Relaxed crystal structures

Na3Zn2O4 (Pnnm), relaxed in r2SCAN:
{"group": "Pnnm", "cell": {"a": 5.486, "b": 12.959, "c": 3.108}, "sites": [["Na", "2a", 0, 0, 0], ["Na", "4g", 0.1959, 0.1947, 0], ["Zn", "4g", 0.1227, 0.409, 0], ["O", "4g", 0.2235, 0.559, 0], ["O", "4g", 0.2553, 0.8358, 0]]}

Na3V3O8 (P-3m1), relaxed in r2SCAN:
{"group": "P-3m1", "cell": {"a": 5.486, "c": 6.714}, "sites": [["Na", "1a", 0, 0, 0], ["Na", "2d", "1/3", "2/3", 0.3477], ["V", "1b", 0, 0, 0.5], ["V", "2d", "1/3", "2/3", 0.7775], ["O", "2d", "1/3", "2/3", 0.0227], ["O", "6i", 0.1656, 0.8344, 0.6763]]}

NaTiO2 (R-3m), relaxed in r2SCAN:
{"group": "R-3m", "cell": {"a": 3.008, "c": 16.221}, "sites": [["Na", "3a", 0, 0, 0], ["Ti", "3b", 0, 0, 0.5], ["O", "6c", 0, 0, 0.2358]]}

NaVO2 (R-3m), relaxed in r2SCAN:
{"group": "R-3m", "cell": {"a": 2.981, "c": 16.049}, "sites": [["Na", "3a", 0, 0, 0], ["V", "3b", 0, 0, 0.5], ["O", "6c", 0, 0, 0.2348]]}

Na2CuO2 (Cmc21), relaxed in r2SCAN:
{"group": "Cmc2_1", "cell": {"a": 2.903, "b": 10.237, "c": 8.116}, "sites": [["Na", "4a", 0, 0.1066, 0], ["Na", "4a", 0, 0.3521, 0.1803], ["Cu", "4a", 0, 0.3779, 0.8456], ["O", "4a", 0, 0.0164, 0.2571], ["O", "4a", 0, 0.2254, 0.445]]}
